Relaxed structures from a DFT study of Mo on Ir's site at the 1/2⟨110⟩ 60° dislocation in Ir (Fm-3m)

They can include metastable forms and reference structures, such as a clean host or a free molecule. Learned potentials proposed many of the starting structures, and made any amorphous part.

The defect in the dipole's cell (Ir629Mo), relaxed in PBEsol with the first 426 atoms held:
630
Lattice="41.2196 0 -0.6772 1.2199 26.5685 0.7014 0 0 8.1259" pbc="T T T"
Ir 22.82 5.698 -0.175
Ir 34.148 7.5 -0.118
Ir 38.822 7.468 -0.115
Ir 29.502 7.641 -0.119
Ir 24.94 7.872 -0.109
Ir 20.484 8.04 -0.073
Ir 35.735 9.694 -0.085
Ir 40.367 9.702 -0.11
Ir 31.114 9.81 -0.072
Ir 26.536 10.019 -0.053
Ir 37.292 11.902 -0.063
Ir 16.011 7.983 0.024
Ir 21.998 10.23 -0.01
Ir 32.693 11.983 -0.032
Ir 28.119 12.183 -0.007
Ir 23.564 12.403 0.025
Ir 17.475 10.246 0.074
Ir 19.005 12.484 0.07
Ir 25.146 14.57 0.064
Ir 15.953 14.682 0.139
Ir 20.551 14.695 0.09
Ir 22.118 16.889 0.12
Ir 12.946 10.178 0.213
Ir 14.444 12.432 0.158
Ir 11.351 14.57 0.23
Ir 23.715 19.074 0.159
Ir 11.497 7.925 0.259
Ir 9.859 12.287 0.304
Ir 8.376 9.992 0.387
Ir 5.27 12.09 0.448
Ir 6.76 14.384 0.36
Ir 3.665 16.476 0.445
Ir 2.274 7.549 0.544
Ir 6.922 7.704 0.468
Ir 3.773 9.811 0.503
Ir 2.172 14.21 0.516
Ir 2.463 0.949 0.604
Ir 3.997 3.19 0.607
Ir 0.762 5.301 0.563
Ir 5.506 5.436 0.586
Ir 0.671 11.952 0.553
Ir 7.292 1.122 0.678
Ir 8.803 3.365 0.669
Ir 10.305 5.602 0.677
Ir 12.145 1.304 0.775
Ir 17.028 1.386 0.948
Ir 13.699 3.519 0.879
Ir 21.9 1.357 1.022
Ir 18.641 3.585 1.041
Ir 23.597 3.489 1.104
Ir 15.245 5.711 1.092
Ir 39.614 5.263 1.228
Ir 25.317 5.599 1.183
Ir 20.22 5.746 1.175
Ir 36.484 7.469 1.239
Ir 41.159 7.496 1.235
Ir 31.819 7.558 1.235
Ir 27.206 7.746 1.238
Ir 18.258 8.008 1.315
Ir 22.705 7.995 1.259
Ir 33.421 9.737 1.276
Ir 38.051 9.682 1.26
Ir 28.818 9.905 1.289
Ir 24.265 10.141 1.319
Ir 34.992 11.925 1.309
Ir 39.591 11.913 1.266
Ir 30.401 12.073 1.334
Ir 41.104 14.159 1.255
Ir 3.972 20.985 1.343
Ir 19.733 10.259 1.379
Ir 25.842 12.299 1.363
Ir 21.284 12.469 1.398
Ir 27.432 14.466 1.405
Ir 22.851 14.649 1.43
Ir 5.482 23.209 1.39
Ir 6.988 25.452 1.382
Ir 13.752 7.978 1.495
Ir 15.216 10.219 1.49
Ir 16.726 12.467 1.462
Ir 13.652 14.636 1.533
Ir 18.251 14.704 1.465
Ir 24.428 16.827 1.468
Ir 15.171 16.891 1.512
Ir 19.802 16.921 1.481
Ir 12.038 19.034 1.535
Ir 16.707 19.131 1.51
Ir 21.382 19.122 1.511
Ir 8.789 21.141 1.481
Ir 13.537 21.285 1.504
Ir 18.272 21.353 1.531
Ir 10.291 23.387 1.456
Ir 15.081 23.522 1.514
Ir 11.82 25.629 1.454
Ir 12.154 12.372 1.579
Ir 9.054 14.484 1.645
Ir 10.546 16.768 1.584
Ir 7.398 18.868 1.626
Ir 23.007 21.306 1.554
Ir 19.867 23.557 1.579
Ir 16.652 25.742 1.564
Ir 21.483 25.749 1.647
Ir 9.222 7.81 1.74
Ir 10.664 10.097 1.656
Ir 7.565 12.187 1.735
Ir 5.95 16.577 1.71
Ir 6.079 9.893 1.807
Ir 4.466 14.286 1.794
Ir 1.602 3.119 1.934
Ir 3.131 5.362 1.928
Ir 4.603 7.618 1.871
Ir 1.461 9.747 1.895
Ir 2.972 12.011 1.86
Ir 4.875 1.031 1.997
Ir 6.399 3.274 1.99
Ir 7.892 5.521 1.958
Ir 9.719 1.218 2.072
Ir 11.224 3.461 2.081
Ir 14.583 1.353 2.225
Ir 19.468 1.397 2.347
Ir 16.165 3.555 2.34
Ir 12.782 5.647 2.277
Ir 21.138 3.581 2.435
Ir 17.706 5.741 2.507
Ir 22.82 5.698 2.534
Ir 34.148 7.5 2.59
Ir 38.822 7.468 2.594
Ir 29.502 7.641 2.589
Ir 24.94 7.872 2.6
Ir 20.484 8.04 2.636
Ir 35.735 9.694 2.624
Ir 40.367 9.702 2.598
Ir 31.114 9.81 2.636
Ir 37.292 11.902 2.645
Ir 16.011 7.983 2.732
Ir 26.536 10.019 2.656
Ir 21.998 10.23 2.698
Ir 32.693 11.983 2.677
Ir 28.119 12.183 2.702
Ir 23.564 12.403 2.733
Ir 4.559 25.355 2.693
Ir 17.475 10.246 2.783
Ir 19.005 12.484 2.778
Ir 25.146 14.57 2.772
Ir 15.953 14.682 2.848
Ir 20.551 14.695 2.799
Ir 17.486 16.921 2.847
Ir 22.118 16.889 2.828
Ir 6.395 21.055 2.807
Ir 11.166 21.22 2.848
Ir 7.888 23.301 2.78
Ir 12.688 23.464 2.837
Ir 9.407 25.544 2.772
Ir 12.946 10.178 2.922
Ir 14.444 12.432 2.867
Ir 11.351 14.57 2.938
Ir 12.857 16.839 2.896
Ir 9.711 18.96 2.923
Ir 14.371 19.093 2.871
Ir 19.045 19.142 2.863
Ir 23.715 19.074 2.867
Ir 15.905 21.333 2.87
Ir 20.639 21.343 2.898
Ir 17.475 23.554 2.904
Ir 14.233 25.7 2.857
Ir 11.497 7.925 2.968
Ir 9.859 12.287 3.013
Ir 8.244 16.68 2.993
Ir 22.258 23.529 2.953
Ir 19.07 25.762 2.969
Ir 8.376 9.992 3.096
Ir 6.76 14.384 3.069
Ir 5.106 18.754 3.079
Ir 6.922 7.704 3.177
Ir 3.773 9.811 3.212
Ir 5.27 12.09 3.156
Ir 2.172 14.21 3.225
Ir 3.665 16.476 3.154
Ir 2.463 0.949 3.312
Ir 3.997 3.19 3.316
Ir 0.762 5.301 3.272
Ir 5.506 5.436 3.295
Ir 2.274 7.549 3.253
Ir 0.671 11.952 3.262
Ir 7.292 1.122 3.386
Ir 8.803 3.365 3.377
Ir 10.305 5.602 3.386
Ir 12.145 1.304 3.484
Ir 13.699 3.519 3.587
Ir 17.028 1.386 3.657
Ir 21.9 1.357 3.731
Ir 18.641 3.585 3.749
Ir 23.597 3.489 3.813
Ir 15.245 5.711 3.801
Ir 39.614 5.263 3.937
Ir 25.317 5.599 3.892
Ir 20.22 5.746 3.883
Ir 36.484 7.469 3.947
Ir 41.159 7.496 3.944
Ir 31.819 7.558 3.943
Ir 27.206 7.746 3.947
Ir 18.258 8.008 4.023
Ir 22.705 7.995 3.968
Ir 33.421 9.737 3.985
Ir 38.051 9.682 3.968
Ir 28.818 9.905 3.998
Ir 24.265 10.141 4.028
Ir 34.992 11.925 4.018
Ir 39.591 11.913 3.974
Ir 30.401 12.073 4.043
Ir 41.104 14.159 3.963
Ir 19.733 10.259 4.088
Ir 25.842 12.299 4.071
Ir 21.284 12.469 4.106
Ir 27.432 14.466 4.114
Ir 22.851 14.649 4.139
Ir 3.972 20.985 4.051
Ir 5.482 23.209 4.098
Ir 6.988 25.452 4.091
Ir 13.752 7.978 4.203
Ir 15.216 10.219 4.199
Ir 16.726 12.467 4.17
Ir 13.652 14.636 4.241
Ir 18.251 14.704 4.174
Ir 24.428 16.827 4.177
Ir 15.171 16.891 4.221
Ir 19.802 16.921 4.19
Ir 12.038 19.034 4.244
Ir 16.707 19.132 4.218
Ir 21.382 19.122 4.219
Ir 8.789 21.141 4.19
Ir 13.537 21.285 4.213
Ir 18.272 21.353 4.239
Ir 10.291 23.387 4.164
Ir 15.081 23.522 4.222
Ir 11.82 25.629 4.163
Ir 12.154 12.372 4.288
Ir 10.546 16.768 4.292
Ir 7.398 18.868 4.335
Ir 23.007 21.306 4.263
Ir 19.867 23.557 4.287
Ir 16.652 25.742 4.273
Ir 9.222 7.81 4.449
Ir 10.664 10.097 4.365
Ir 7.565 12.187 4.444
Ir 9.054 14.484 4.353
Ir 5.95 16.577 4.419
Ir 21.483 25.749 4.355
Ir 6.079 9.893 4.516
Ir 4.466 14.286 4.503
Ir 1.602 3.119 4.642
Ir 3.131 5.362 4.637
Ir 4.603 7.618 4.579
Ir 1.461 9.747 4.604
Ir 2.972 12.011 4.569
Ir 4.875 1.031 4.705
Ir 6.399 3.274 4.699
Ir 7.892 5.521 4.667
Ir 9.719 1.218 4.78
Ir 11.224 3.461 4.79
Ir 14.583 1.353 4.933
Ir 16.165 3.555 5.048
Ir 12.782 5.647 4.985
Ir 19.468 1.397 5.056
Ir 21.138 3.581 5.144
Ir 17.706 5.741 5.216
Ir 22.82 5.698 5.243
Ir 34.148 7.5 5.299
Ir 38.822 7.468 5.302
Ir 29.502 7.641 5.298
Ir 24.94 7.872 5.308
Ir 20.484 8.04 5.344
Ir 35.735 9.694 5.333
Ir 40.367 9.702 5.307
Ir 31.114 9.81 5.345
Ir 16.011 7.983 5.441
Ir 26.536 10.019 5.365
Ir 21.998 10.23 5.407
Ir 37.292 11.902 5.354
Ir 32.693 11.983 5.385
Ir 28.119 12.183 5.411
Ir 23.564 12.403 5.442
Ir 4.559 25.355 5.402
Ir 17.475 10.246 5.492
Ir 19.005 12.484 5.487
Ir 25.146 14.57 5.481
Ir 20.551 14.695 5.508
Ir 22.118 16.889 5.537
Ir 6.395 21.055 5.516
Ir 7.888 23.301 5.489
Ir 12.688 23.464 5.546
Ir 9.407 25.544 5.481
Ir 12.946 10.178 5.63
Ir 14.444 12.432 5.576
Ir 11.351 14.57 5.647
Ir 15.953 14.682 5.556
Ir 12.857 16.839 5.605
Ir 17.486 16.921 5.556
Ir 9.711 18.96 5.631
Ir 14.371 19.093 5.58
Ir 19.045 19.142 5.572
Ir 23.715 19.074 5.576
Ir 11.166 21.22 5.557
Ir 15.905 21.333 5.579
Ir 20.639 21.343 5.607
Ir 17.475 23.554 5.613
Ir 14.233 25.7 5.565
Ir 11.497 7.925 5.676
Ir 9.859 12.287 5.722
Ir 8.244 16.68 5.702
Ir 22.258 23.529 5.662
Ir 19.07 25.762 5.678
Ir 8.376 9.992 5.804
Ir 6.76 14.384 5.778
Ir 5.106 18.754 5.788
Ir 6.922 7.704 5.885
Ir 3.773 9.811 5.921
Ir 5.27 12.09 5.865
Ir 2.172 14.21 5.933
Ir 3.665 16.476 5.862
Ir 2.463 0.949 6.021
Ir 3.997 3.19 6.024
Ir 0.762 5.301 5.981
Ir 5.506 5.436 6.003
Ir 2.274 7.549 5.961
Ir 0.671 11.952 5.971
Ir 7.292 1.122 6.095
Ir 8.803 3.365 6.086
Ir 10.305 5.602 6.094
Ir 12.145 1.304 6.192
Ir 13.699 3.519 6.296
Ir 17.028 1.386 6.366
Ir 21.9 1.357 6.439
Ir 23.597 3.489 6.521
Ir 18.641 3.585 6.458
Ir 15.245 5.711 6.509
Ir 39.614 5.263 6.645
Ir 25.317 5.599 6.6
Ir 20.22 5.746 6.592
Ir 36.484 7.469 6.656
Ir 41.159 7.496 6.652
Ir 31.819 7.558 6.652
Ir 27.206 7.746 6.655
Ir 18.258 8.008 6.732
Ir 22.705 7.995 6.677
Ir 33.421 9.737 6.694
Ir 38.051 9.682 6.677
Ir 28.818 9.905 6.707
Ir 24.265 10.141 6.737
Ir 34.992 11.925 6.726
Ir 39.591 11.913 6.683
Ir 41.104 14.159 6.672
Ir 19.733 10.259 6.796
Ir 30.401 12.073 6.752
Ir 25.842 12.299 6.78
Ir 21.284 12.469 6.815
Ir 27.432 14.466 6.823
Ir 22.851 14.649 6.848
Ir 3.972 20.985 6.76
Ir 5.482 23.209 6.807
Ir 6.988 25.452 6.799
Ir 13.752 7.978 6.912
Ir 15.216 10.219 6.908
Ir 16.726 12.467 6.879
Ir 18.251 14.704 6.882
Ir 24.428 16.827 6.886
Ir 15.171 16.891 6.929
Ir 19.802 16.921 6.899
Ir 16.707 19.132 6.927
Ir 21.382 19.122 6.928
Ir 8.789 21.141 6.899
Ir 13.537 21.285 6.922
Ir 18.272 21.353 6.948
Ir 10.291 23.387 6.873
Ir 15.081 23.522 6.931
Ir 11.82 25.629 6.871
Ir 12.154 12.372 6.997
Ir 13.652 14.636 6.95
Ir 10.546 16.768 7.001
Ir 7.398 18.868 7.043
Ir 12.038 19.034 6.952
Ir 23.007 21.306 6.971
Ir 19.867 23.557 6.996
Ir 16.652 25.742 6.982
Ir 10.664 10.097 7.074
Ir 9.054 14.484 7.062
Ir 5.95 16.577 7.128
Ir 21.483 25.749 7.064
Ir 9.222 7.81 7.158
Ir 6.079 9.893 7.224
Ir 7.565 12.187 7.153
Ir 4.466 14.286 7.211
Ir 3.131 5.362 7.346
Ir 4.603 7.618 7.288
Ir 1.461 9.747 7.313
Ir 2.972 12.011 7.277
Ir 4.875 1.031 7.414
Ir 1.602 3.119 7.351
Ir 6.399 3.274 7.407
Ir 7.892 5.521 7.376
Ir 9.719 1.218 7.489
Ir 11.224 3.461 7.498
Ir 14.583 1.353 7.642
Ir 12.782 5.647 7.694
Ir 19.468 1.397 7.765
Ir 16.165 3.555 7.757
Ir 21.138 3.581 7.852
Ir 17.706 5.741 7.925
Ir 4.559 25.355 8.11
Ir 6.395 21.055 8.225
Ir 7.888 23.301 8.198
Ir 9.407 25.544 8.19
Ir 12.857 16.839 8.313
Ir 17.486 16.921 8.265
Ir 9.711 18.96 8.34
Ir 14.371 19.093 8.289
Ir 19.045 19.142 8.28
Ir 11.166 21.22 8.266
Ir 15.905 21.333 8.287
Ir 20.639 21.343 8.316
Ir 12.688 23.464 8.254
Ir 17.475 23.554 8.321
Ir 14.233 25.7 8.274
Ir 8.244 16.68 8.411
Ir 22.258 23.529 8.371
Ir 19.07 25.762 8.387
Ir 5.106 18.754 8.497
Ir 34.021 0.874 -0.26
Ir 29.197 1.036 -0.292
Ir 24.336 1.26 -0.314
Ir 38.853 0.855 -0.186
Ir 35.643 3.059 -0.19
Ir 30.855 3.171 -0.223
Ir 26.028 3.374 -0.24
Ir 32.511 5.324 -0.162
Ir 27.738 5.491 -0.17
Ir 40.43 3.07 -0.13
Ir 37.248 5.255 -0.141
Ir 38.823 14.133 -0.053
Ir 40.337 16.378 -0.074
Ir 41.802 18.624 -0.058
Ir 34.265 14.156 0.003
Ir 29.709 14.348 0.037
Ir 35.819 16.355 0.028
Ir 31.285 16.506 0.081
Ir 26.726 16.74 0.108
Ir 32.855 18.645 0.138
Ir 37.3 18.594 0.098
Ir 28.337 18.901 0.158
Ir 35.271 20.866 0.211
Ir 30.189 21.049 0.209
Ir 25.384 21.24 0.206
Ir 40.245 20.886 0.278
Ir 36.81 23.025 0.33
Ir 31.938 23.151 0.273
Ir 27.058 23.378 0.268
Ir 28.74 25.494 0.337
Ir 23.894 25.694 0.313
Ir 38.465 25.21 0.432
Ir 33.606 25.275 0.36
Ir 41.794 23.073 0.474
Ir 36.432 0.844 1.121
Ir 31.603 0.955 1.088
Ir 26.767 1.149 1.052
Ir 33.253 3.099 1.145
Ir 28.447 3.264 1.123
Ir 38.034 3.048 1.19
Ir 34.881 5.275 1.201
Ir 30.131 5.396 1.188
Ir 36.545 14.126 1.335
Ir 38.079 16.358 1.337
Ir 2.135 25.281 1.273
Ir 31.985 14.236 1.375
Ir 33.551 16.396 1.414
Ir 39.544 18.62 1.399
Ir 29.012 16.631 1.451
Ir 35.075 18.562 1.482
Ir 30.616 18.784 1.506
Ir 26.034 19 1.514
Ir 32.636 20.932 1.574
Ir 37.783 20.877 1.589
Ir 27.774 21.15 1.563
Ir 34.346 23.037 1.622
Ir 29.452 23.274 1.639
Ir 24.655 23.467 1.614
Ir 36.03 25.216 1.747
Ir 31.169 25.377 1.704
Ir 26.31 25.604 1.681
Ir 39.359 23.043 1.757
Ir 0.053 0.89 1.906
Ir 1.384 16.409 1.886
Ir 2.838 18.652 1.85
Ir 40.918 25.245 1.851
Ir 34.017 0.87 2.449
Ir 29.19 1.038 2.418
Ir 24.337 1.26 2.395
Ir 1.492 20.934 2.437
Ir 38.854 0.856 2.522
Ir 35.643 3.056 2.518
Ir 30.856 3.167 2.488
Ir 26.028 3.374 2.469
Ir 32.51 5.325 2.547
Ir 27.736 5.492 2.538
Ir 40.43 3.07 2.579
Ir 37.247 5.254 2.568
Ir 40.337 16.377 2.634
Ir 41.803 18.621 2.65
Ir 38.823 14.133 2.655
Ir 34.265 14.156 2.712
Ir 29.709 14.349 2.745
Ir 35.819 16.353 2.738
Ir 3.047 23.117 2.667
Ir 31.285 16.506 2.79
Ir 26.726 16.74 2.816
Ir 37.301 18.595 2.801
Ir 32.855 18.645 2.851
Ir 28.338 18.9 2.866
Ir 35.254 20.874 2.931
Ir 30.182 21.05 2.92
Ir 25.382 21.238 2.915
Ir 40.256 20.879 2.989
Ir 36.851 23.022 3.047
Ir 31.898 23.154 2.996
Ir 27.054 23.379 2.978
Ir 28.733 25.499 3.047
Ir 23.893 25.695 3.022
Ir 38.468 25.213 3.14
Ir 33.598 25.267 3.072
Ir 41.798 23.074 3.184
Ir 36.433 0.845 3.833
Ir 31.603 0.952 3.78
Ir 26.767 1.149 3.762
Ir 28.447 3.264 3.832
Ir 38.036 3.049 3.898
Ir 33.253 3.099 3.854
Ir 34.881 5.275 3.909
Ir 30.131 5.396 3.893
Ir 36.545 14.125 4.043
Ir 38.079 16.358 4.047
Ir 2.137 25.282 3.982
Ir 31.984 14.236 4.084
Ir 33.552 16.395 4.122
Ir 39.543 18.618 4.107
Ir 29.012 16.631 4.16
Ir 35.076 18.56 4.176
Ir 30.615 18.784 4.217
Ir 26.034 18.999 4.222
Ir 32.656 20.938 4.272
Ir 37.786 20.873 4.297
Ir 27.772 21.149 4.273
Ir 29.451 23.272 4.333
Ir 24.656 23.467 4.321
Ir 34.359 23.049 4.409
Ir 39.357 23.043 4.449
Ir 31.168 25.376 4.411
Ir 26.31 25.605 4.392
Ir 36.033 25.22 4.451
Ir 0.053 0.89 4.615
Ir 1.384 16.41 4.595
Ir 2.838 18.652 4.559
Ir 40.918 25.245 4.561
Ir 29.196 1.036 5.127
Ir 24.336 1.259 5.104
Ir 1.49 20.935 5.148
Ir 34.021 0.876 5.159
Ir 38.854 0.856 5.23
Ir 35.644 3.058 5.226
Ir 30.855 3.17 5.198
Ir 26.028 3.374 5.178
Ir 27.738 5.491 5.246
Ir 40.431 3.07 5.287
Ir 32.51 5.323 5.256
Ir 37.248 5.255 5.276
Ir 40.337 16.378 5.343
Ir 38.823 14.133 5.364
Ir 34.265 14.155 5.421
Ir 35.819 16.354 5.447
Ir 41.802 18.624 5.36
Ir 3.047 23.118 5.375
Ir 29.709 14.349 5.453
Ir 31.285 16.507 5.498
Ir 26.725 16.739 5.525
Ir 37.301 18.592 5.509
Ir 32.856 18.648 5.561
Ir 28.337 18.9 5.574
Ir 35.277 20.868 5.636
Ir 30.193 21.05 5.632
Ir 25.383 21.239 5.624
Ir 40.247 20.882 5.697
Ir 31.929 23.152 5.71
Ir 27.056 23.378 5.688
Ir 23.894 25.694 5.731
Ir 36.814 23.027 5.768
Ir 38.47 25.214 5.848
Ir 33.607 25.273 5.793
Ir 28.739 25.493 5.756
Ir 41.786 23.074 5.895
Ir 31.615 0.939 6.496
Ir 36.448 0.861 6.543
Ir 26.768 1.149 6.47
Ir 28.448 3.264 6.541
Ir 38.035 3.049 6.606
Ir 33.253 3.096 6.562
Ir 34.88 5.275 6.618
Ir 30.131 5.398 6.604
Ir 2.132 25.28 6.692
Ir 36.545 14.124 6.752
Ir 31.985 14.238 6.792
Ir 33.554 16.402 6.831
Ir 38.079 16.356 6.755
Ir 39.542 18.619 6.817
Ir 29.01 16.626 6.868
Ir 35.078 18.574 6.892
Ir 30.607 18.769 6.922
Ir 26.036 19.001 6.931
Ir 32.679 20.944 6.987
Ir 37.777 20.863 7.003
Ir 27.779 21.152 6.981
Ir 29.484 23.271 7.048
Ir 24.652 23.467 7.031
Mo 34.358 23.021 7.078
Ir 31.167 25.381 7.121
Ir 26.311 25.603 7.1
Ir 39.312 23.042 7.166
Ir 36.022 25.219 7.162
Ir 0.05 0.888 7.324
Ir 1.384 16.41 7.304
Ir 2.838 18.653 7.268
Ir 40.906 25.239 7.269
Ir 1.487 20.937 7.855
Ir 3.051 23.117 8.084
